Relaxed structures: amorphous Si57Y17Al14Ti12 oxide

A learned potential made each cell by melting and quenching, and DFT then relaxed it at 0 K.

A cell of the glass, with its volume free (Al5O66Si20Ti4Y7), relaxed in r2SCAN+rVV10:
102
Lattice="11.1346 0 0 0 11.1346 0 0 0 11.1346" pbc="T T T"
Al 4.446 4.397 0.002
Y 10.883 1.309 0.079
Si 10.007 4.723 0.065
O 5.555 8.093 0.1
O 9.28 10.634 0.295
O 5.132 10.543 0.36
O 4.385 2.724 0.482
O 1.19 8.164 0.529
O 1.768 1.784 0.874
O 7.033 3.73 0.855
Y 5.897 1.29 1.222
O 4.207 5.637 1.151
O 7.903 8.482 1.265
Si 8.601 9.903 1.611
O 9.649 4.835 1.665
O 1.89 10.358 1.802
O 3.314 8.119 1.932
Si 1.763 8.781 1.92
Y 5.64 9.232 2.134
O 7.353 10.84 2.078
Ti 7.958 4.323 2.205
Al 1.559 0.843 2.333
Si 3.658 6.556 2.317
O 10.91 1.007 2.408
O 9.707 9.735 2.763
O 4.822 0.056 2.869
O 7.243 5.793 3.046
O 2.423 5.814 3.09
O 7.64 2.741 3.166
O 4.956 6.992 3.24
O 1.019 8.213 3.186
O 2.521 1.175 3.698
Ti 10.015 0.105 3.827
Si 6.348 6.707 4.011
Si 3.793 0.309 4.09
O 6.825 8.292 4.179
Si 2.031 5.429 4.628
Si 8.083 2.545 4.7
O 9.477 1.751 4.816
O 3.462 9.993 4.796
O 1.352 4.011 5.043
O 9.223 7.718 5.031
Y 0.139 8.352 5.023
O 8.471 10.367 5.039
O 0.029 10.701 4.97
Si 8.097 8.817 5.116
O 4.568 1.108 5.246
O 3.499 5.544 5.299
O 8.194 4.022 5.386
O 6.064 6.06 5.461
O 0.991 6.329 5.525
O 7.06 1.686 5.61
O 5.278 3.576 5.591
Si 4.847 5.077 5.948
Si 5.545 2.045 6.034
Si 3.362 9.55 6.363
Ti 0.477 4.591 6.635
O 1.812 9.059 6.602
O 4.504 8.442 6.654
O 7.496 8.63 6.794
Y 9.7 0.949 6.922
Si 8.543 4.223 6.963
O 9.881 5.115 6.999
O 0.163 2.736 7.122
O 10.164 9.349 7.235
O 2.722 2.062 7.426
O 3.633 10.763 7.415
O 5.318 1.767 7.618
O 4.69 5.21 7.551
O 0.659 0.349 7.719
O 8.649 2.801 7.728
Al 5.847 8.5 7.715
Si 8.65 9.321 7.812
Al 0.706 9.745 7.791
O 7.308 4.83 7.882
O 8.088 10.85 7.893
Si 1.225 1.866 8.003
Si 3.883 1.09 8.076
O 1.368 4.902 8.174
Si 5.941 5.489 8.496
O 6.254 7.052 8.657
O 5.705 9.616 9.042
O 9.705 0.903 9.342
O 0.865 8.972 9.278
O 8.499 8.881 9.355
O 3.706 1.119 9.65
O 1.212 2.134 9.599
Si 1.683 5.203 9.74
Y 7.771 3.298 9.83
O 2.281 6.698 9.801
Ti 8.318 11.099 9.832
O 5.755 4.768 9.932
Si 1.916 8.234 10.219
O 3.312 9.059 10.152
O 2.851 4.163 10.271
O 8.792 5.482 10.401
Si 4.879 9.359 10.419
O 7.204 1.256 10.452
Y 7.551 7.351 10.627
Al 2.813 2.261 10.679
O 0.365 5.115 10.709
O 9.736 3.141 10.869

A cell of the glass, with its volume free (Al5O63Si20Ti4Y5), relaxed in r2SCAN+rVV10:
97
Lattice="10.8886 0 0 0 10.8886 0 0 0 10.8886" pbc="T T T"
O 5.929 4.065 0.018
O 0.026 7.151 0.08
O 8.029 0.39 0.196
O 5.554 7.769 0.191
O 9.908 2.233 0.54
O 1.486 4.931 0.819
O 3.043 10.387 0.809
Si 0.202 8.586 0.891
O 3.756 2.957 1.017
Ti 10.419 3.834 1.114
Si 5.335 3.18 1.234
O 7.502 6.211 1.326
Ti 8.316 1.673 1.385
O 6.268 1.881 1.648
Si 6.15 7.225 1.55
O 8.472 3.72 1.712
O 9.758 8.737 1.747
Al 2.425 3.745 1.767
O 1.423 8.34 2.006
O 0.875 2.981 2.241
O 9.952 5.518 2.321
O 4.945 6.47 2.35
Al 2.552 9.729 2.328
Si 8.328 5.222 2.351
O 5.601 4.027 2.611
O 6.642 8.348 2.605
O 9.23 0.81 2.72
O 1.547 0.161 2.964
Ti 0.197 1.333 3.071
O 3.078 4.66 3.115
Si 4.686 5.171 3.259
Y 8.457 9.589 3.386
Al 5.846 1.425 3.476
O 3.73 9.305 3.514
Y 0.319 7.027 3.579
O 6.408 10.662 3.553
Al 5.46 9.211 3.675
O 7.69 5.395 3.795
O 4.197 1.613 3.911
O 7.175 2.289 4.221
O 10.402 8.88 4.373
O 0.401 1.656 4.703
O 4.643 5.348 4.847
O 2.037 6.534 4.772
Y 2.592 0.9 5.045
Al 2.915 5.015 4.974
O 5.426 8.257 5.166
O 9.619 6.106 5.341
O 7.919 8.831 5.328
Si 8.085 5.447 5.376
O 1.654 9.704 5.533
Si 7.578 2.446 5.749
O 2.208 3.52 5.68
Y 3.323 8.296 5.849
Si 0.162 9.199 5.831
O 8.118 3.971 6.013
O 7.086 6.419 6.123
Si 6.775 8.031 6.1
O 8.741 1.417 6.219
O 3.961 10.425 6.515
O 0.346 7.745 6.587
O 6.283 2.096 6.668
O 10.232 10.217 6.742
Si 10.396 6.367 6.808
O 0.406 5.037 6.895
Si 1.717 4.155 7.101
O 2.974 5.194 7.268
Si 9.428 0.553 7.39
O 2.059 0.96 7.425
O 6.389 8.407 7.607
Si 3.485 0.179 7.888
O 3.532 7.625 7.894
O 9.414 6.453 8.021
O 10.471 1.501 8.206
Si 5.733 2.299 8.163
O 5.46 3.867 8.349
O 4.394 1.424 8.383
O 1.525 3.261 8.426
Si 3.14 6.247 8.535
O 8.381 10.851 8.452
Si 1.128 1.697 8.561
O 2.978 10.107 9.094
O 6.818 1.848 9.289
O 6.676 6.053 9.319
O 1.663 6.174 9.253
Ti 6.34 8.41 9.452
Si 7.313 0.321 9.608
Si 5.571 4.928 9.561
O 6.046 10.233 9.635
O 4.102 5.612 9.67
O 1.552 1.15 10.026
Y 8.676 6.429 9.952
O 7.997 8.411 9.958
O 10.354 4.799 10.359
Si 2.12 10.536 10.416
Si 0.795 5.786 10.516
O 0.738 9.663 10.689

A cell of the glass, with its volume free (Al4O65Si20Ti5Y6), relaxed in r2SCAN+rVV10:
100
Lattice="11.1176 0 0 0 11.1176 0 0 0 11.1176" pbc="T T T"
O 3.441 2.751 0.181
Y 4.345 5.264 0.197
O 10.305 1.478 0.397
O 8.084 6.205 0.427
O 2.128 5.803 0.577
Y 3.824 0.548 0.68
Si 10.568 11.036 0.674
O 10.711 6.31 0.918
Si 9.624 2.811 1.005
O 9.183 10.242 0.953
O 5.66 6.615 1.411
Al 5.608 8.685 1.383
O 8.144 2.348 1.564
Si 0.97 6.302 1.668
O 5.277 10.467 1.807
O 0.51 10.96 1.898
Ti 7.404 6.405 1.997
O 7.304 8.559 2.035
O 1.455 7.796 2.086
O 10.409 3.375 2.322
O 4.169 8.072 2.339
Si 8.407 9.776 2.298
O 4.054 4.791 2.365
O 2.76 1.211 2.541
O 7.162 4.548 2.567
Si 7.222 2.941 2.74
O 5.83 2.056 2.871
O 0.998 5.323 2.943
Si 2.701 8.352 2.936
Si 1.641 0.114 3.011
O 7.716 11.012 3.027
Al 6.033 0.242 3.138
O 9.586 9.188 3.245
O 2.505 9.885 3.242
O 8.866 6.633 3.305
Ti 4.609 6.246 3.369
Si 0.043 4.128 3.551
Y 3.374 3.095 3.691
O 6.23 6.451 4.002
O 1.197 3.142 4.149
Si 9.564 7.859 4.128
O 2.84 7.355 4.24
O 7.92 2.942 4.258
O 0.986 0.465 4.417
O 11.008 7.504 4.649
O 10.189 4.641 4.718
O 4.195 4.913 4.814
O 5.577 10.982 4.779
Y 8.081 5.255 4.9
Al 1.439 7.532 5.343
O 8.486 8.06 5.369
O 10.113 1.951 5.466
Ti 0.802 1.789 5.629
Si 8.573 2.253 5.598
O 2.922 2.217 5.824
O 7.722 0.97 5.955
Si 6.418 0.021 6.118
O 1.724 9.124 6.072
Si 4.599 5.15 6.378
O 5.99 4.243 6.57
O 8.339 3.45 6.717
O 7.137 9.796 6.741
O 9.084 5.991 6.805
O 1.583 6.589 6.774
O 4.801 6.668 6.771
Si 8.442 8.84 6.784
O 1.021 3.303 7.027
O 0.791 0.585 7.065
Si 2.632 3.058 7.193
O 3.428 4.455 7.237
O 9.902 9.404 7.163
Ti 0.618 9.969 7.195
O 5.527 0.685 7.306
Y 0.072 5.24 7.42
Si 7.058 3.797 7.731
Y 3.312 7.853 7.75
O 7.834 7.878 8.094
Si 8.437 6.314 8.236
O 4.896 9.209 8.318
O 2.98 2.363 8.614
O 6.916 2.459 8.605
O 7.353 5.15 8.586
O 1.722 9.495 8.621
Si 6.142 1.034 8.771
Ti 6.383 9.153 9.145
O 1.006 5.368 9.336
O 9.651 6.235 9.264
O 6.987 10.911 9.339
O 4.913 4.056 9.617
O 3.357 6.671 9.658
Si 4.026 2.744 9.798
O 4.947 1.324 9.857
Si 1.829 6.427 10.163
Si 1.459 9.461 10.242
O 1.14 7.877 10.422
O 0.115 10.333 10.494
O 5.879 8.677 10.76
Al 9.617 5.617 10.914
O 9.56 3.898 10.967
O 2.697 10.048 11.065

A cell of the glass, with its volume free (Al6O66Si20Ti4Y6), relaxed in r2SCAN+rVV10:
102
Lattice="11.3129 0 0 0 11.3129 0 0 0 11.3129" pbc="T T T"
Si 1.451 8.447 0.087
O 1.014 1.136 0.25
Y 0.315 5.137 0.377
O 6.473 2.887 0.582
O 0.626 7.25 0.689
O 5.911 7.855 1.062
O 2.297 9.346 1.229
O 3.753 2.961 1.326
O 10.293 3.009 1.345
O 10.346 10.182 1.6
O 7.852 9.373 1.968
Y 11.095 1.146 2.083
O 8.244 4.127 2.134
O 3.059 0.584 2.169
Al 6.633 3.508 2.253
Si 6.637 8.366 2.416
Si 3.091 2.191 2.529
O 0.064 4.901 2.637
Si 9.276 9.677 2.694
O 1.531 2.735 2.779
O 5.499 4.726 2.786
Al 9.806 3.975 2.932
Ti 2.226 10.35 2.86
O 5.523 9.27 3.156
O 2.637 5.131 3.311
O 7.238 7.196 3.338
O 6.547 2.209 3.412
Si 1.29 4.266 3.466
O 9.753 8.395 3.528
O 0.796 11.059 3.456
O 9.032 11.059 3.61
O 3.795 2.685 3.923
O 10.403 2.562 4.041
Ti 4.246 4.512 3.952
Al 8.815 7.022 4.029
O 9.443 5.359 4.285
O 3.217 9.915 4.272
Si 4.816 9.897 4.448
O 5.372 0.094 4.63
Si 6.171 1.468 4.747
O 0.875 4.108 5.032
Si 8.697 11.223 5.193
O 4.76 5.482 5.446
O 7.625 1.116 5.531
Si 11.156 2.906 5.484
O 5.066 8.949 5.69
O 8.124 9.797 5.736
O 8.748 7.225 5.839
O 5.466 2.441 5.899
O 10.05 0.264 6
Ti 9.294 5.222 6.219
O 7.566 4.728 6.288
O 0.787 1.972 6.405
O 9.941 3.499 6.416
Ti 6.03 5.798 6.629
Si 8.902 8.651 6.617
O 10.477 9.076 6.688
O 3.284 0.979 6.785
Si 10.871 10.602 7.042
O 1.142 10.823 6.997
Si 4.394 2.09 7.153
Si 1.735 0.999 7.313
Si 5.103 8.785 7.283
O 6.047 7.426 7.37
Y 7.347 2.771 7.563
O 3.518 3.375 7.631
O 3.665 8.341 7.931
O 5.624 4.676 7.977
O 9.669 5.774 7.951
O 5.626 10.11 7.969
O 8.349 8.711 8.108
O 5.53 1.707 8.233
O 10.305 11.042 8.496
O 3.277 5.84 8.632
Si 4.132 4.466 8.699
O 8.023 1.14 8.942
O 1.681 1.269 8.914
O 8.046 4.017 9.184
Si 3.525 7.339 9.201
Si 8.863 5.42 9.326
Si 9.527 0.782 9.446
O 7.85 6.649 9.639
Si 8.205 8.226 9.645
Y 6.045 11.293 9.626
O 10.335 2.162 9.713
O 4.912 7.312 10.05
Al 0.776 2.222 10.156
O 4.424 3.972 10.152
O 2.395 7.872 10.202
O 6.927 9.059 10.252
O 1.26 3.828 10.434
O 9.486 8.549 10.514
O 4.483 1.136 10.672
O 9.709 5.126 10.679
O 0.677 9.713 10.692
O 9.366 0.071 10.884
O 4.64 9.847 10.88
Si 5.522 8.504 10.952
Y 2.759 11.219 11.053
Al 10.304 9.909 11.166
Al 4.796 2.746 11.278
Y 8.634 3.223 11.281

A cell of the glass, with its volume free (Al4O63Si20Ti4Y6), relaxed in r2SCAN+rVV10:
97
Lattice="10.8986 0 0 0 10.8986 0 0 0 10.8986" pbc="T T T"
Si 10.241 1.334 0.039
Y 3.223 5.339 0.141
Ti 8.829 7.008 0.29
O 2.394 1.636 0.42
Al 4.172 9.946 0.432
O 5.149 8.439 0.606
O 5.217 5.029 0.782
O 2.473 9.894 0.941
O 0.186 0.351 1.038
O 9.59 2.503 0.988
Si 6.077 1.332 1.119
O 4.864 0.344 1.292
Si 1.769 0.447 1.31
O 7.721 4.595 1.287
O 7.435 0.602 1.65
Si 6.202 4.279 1.73
O 3.307 7.087 1.826
O 2.52 4.34 1.884
Ti 9.341 3.974 1.995
Si 4.758 7.777 2.047
O 5.853 2.658 2.126
O 8.956 7.069 2.132
O 10.883 4.863 2.388
O 9.214 9.679 2.594
O 5.968 7.002 2.832
O 2.002 0.422 2.939
Si 8.173 10.869 2.939
Si 1.422 4.425 3.018
Y 2.178 8.79 2.981
O 4.409 9.028 3.023
Si 9.607 8.172 3.121
O 5.9 4.537 3.381
O 0.273 7.936 3.403
O 8.693 3.586 3.59
O 1.286 2.941 3.728
O 8.927 1.087 3.827
O 4.365 1.272 4.033
Al 5.316 2.794 4.017
O 7.09 10.189 3.979
Si 5.801 6.008 4.098
Ti 2.546 1.748 4.217
O 1.891 5.4 4.291
Si 8.337 2.383 4.635
O 8.98 8.055 4.637
O 3.791 3.56 4.735
O 4.345 6.16 4.771
Y 4.954 10.165 4.8
O 6.751 2.305 4.858
O 2.749 9.454 5.046
Si 3.216 5.041 5.183
O 6.923 6.006 5.234
Al 7.961 9.341 5.272
O 10.242 4.963 5.613
O 2.209 1.27 5.916
O 9.119 2.617 6.027
Y 10.52 6.947 6.039
O 6.628 8.482 5.961
O 0.332 9.283 6.206
O 8.849 10.408 6.241
Si 1.986 9.189 6.443
Si 7.074 7.019 6.516
Si 10.131 3.739 6.616
O 2.127 7.581 6.717
O 2.945 5.172 6.772
O 0.737 3.184 6.928
O 4.865 10.194 6.935
O 8.579 6.834 7.114
Si 10.198 10.272 7.063
Si 1.301 1.703 7.208
O 0.004 0.778 7.312
O 2.304 10.117 7.689
Si 2.36 6.333 7.789
O 6.151 6.625 7.774
Ti 3.944 0.123 8.143
O 9.636 4.178 8.138
O 0.757 6.043 8.082
O 4.939 1.648 8.305
O 2.31 1.744 8.497
O 9.946 9.511 8.455
Y 7.702 5.261 8.839
O 6.082 3.988 8.916
O 3.248 6.616 9.089
Al 0.015 4.883 9.207
Y 5.749 8.223 9.268
O 7.371 9.545 9.256
Si 5.197 2.772 9.427
O 4.343 10.007 9.612
Si 8.888 9.783 9.675
O 0.348 2.046 9.91
Si 2.022 2.571 9.969
O 3.703 3.241 10.003
O 1.465 4.176 9.952
O 9.135 0.408 10.214
O 9.743 5.648 10.311
O 7.278 6.861 10.322
O 6.144 2.046 10.592
O 9.383 8.654 10.767

A cell of the glass, with its volume free (Al6O66Si20Ti4Y6), relaxed in r2SCAN+rVV10:
102
Lattice="10.982 0 0 0 10.982 0 0 0 10.982" pbc="T T T"
O 2.646 5.746 0.067
Si 3.158 7.287 0.065
O 3.456 10.759 0.246
O 3.041 2.679 0.434
O 8.639 5.897 0.415
O 1.782 8.047 0.441
Ti 1.647 9.847 0.419
O 8.102 10.289 0.439
Si 3.986 1.296 0.837
O 5.406 4.569 0.833
O 10.807 9.84 0.816
O 6.821 7.623 0.946
Si 5.679 8.782 0.889
O 0.263 5.673 1.02
O 4.319 7.894 1.007
O 5.546 1.512 1.237
Si 9.781 6.133 1.598
O 9.624 0.958 1.758
O 0.406 2.996 1.797
Y 1.966 4.447 1.793
O 9.838 7.703 2.067
O 5.969 9.639 2.203
O 3.348 1.005 2.338
O 7.446 3.22 2.299
O 1.754 9.843 2.285
Si 10.623 1.909 2.635
Si 6.273 2.125 2.587
Ti 0.167 8.975 2.644
Y 8.171 10.309 2.569
O 9.392 5.202 2.838
Y 5.638 4.94 2.912
O 3.462 5.906 2.913
O 6.845 0.834 3.377
O 5.138 2.965 3.388
O 1.335 7.484 3.406
O 0.838 1.075 3.518
Al 8.633 3.795 3.475
Si 2.444 1.448 3.571
O 2.424 3.095 3.683
Si 2.983 7.251 3.724
O 10.179 9.988 3.75
O 9.72 2.44 3.918
O 3.919 8.501 3.864
Y 4.875 10.418 3.967
O 7.471 4.439 4.619
O 0.788 4.818 4.662
O 3.198 0.74 4.807
Al 0.778 6.535 4.839
Si 1.834 3.706 5.127
O 5.432 5.849 5.067
O 10.261 7.224 5.224
O 2.589 6.641 5.254
Y 10.787 0.78 5.652
O 8.218 8.953 5.676
O 6.136 10.485 5.661
Si 6.83 5.329 5.794
O 1.242 2.441 5.919
O 3.161 4.089 5.986
Al 3.931 5.671 6.004
Si 9.011 7.605 6.139
O 7.872 6.464 6.235
Si 7.409 10.114 6.535
O 8.702 0.264 6.687
Y 3.237 1.59 6.847
O 1.361 10.917 6.935
O 6.287 4.554 7.089
O 7.797 2.522 7.419
O 4.171 6.526 7.445
O 2.272 8.476 7.411
O 5.121 2.24 7.533
O 9.653 7.871 7.586
O 10.32 1.886 7.814
Si 6.385 3.145 7.898
Si 8.774 1.375 7.959
Si 2.091 9.964 8.015
O 7.018 9.838 8.063
Si 2.965 7.219 8.195
O 3.62 10.633 8.164
O 1.766 6.192 8.546
O 2.247 2.419 8.804
Al 0.442 2.48 9.113
Si 9.619 8.173 9.148
O 8.343 0.818 9.419
O 9.633 9.757 9.406
O 6.591 3.456 9.494
O 4.202 4.192 9.501
O 1.504 9.972 9.509
O 0.269 4.145 9.614
O 3.606 7.82 9.579
O 8.059 7.941 9.717
Al 7.65 9.98 9.7
Al 4.451 10.669 9.704
Si 3.485 2.788 9.798
O 6.349 5.991 9.879
O 10.575 7.155 9.888
O 4.494 1.482 9.992
Ti 0.788 5.776 10.051
Si 5.654 4.553 10.249
O 0.05 1.318 10.354
O 5.773 9.668 10.424
Si 7.48 6.775 10.717
Ti 9.782 0.18 10.91
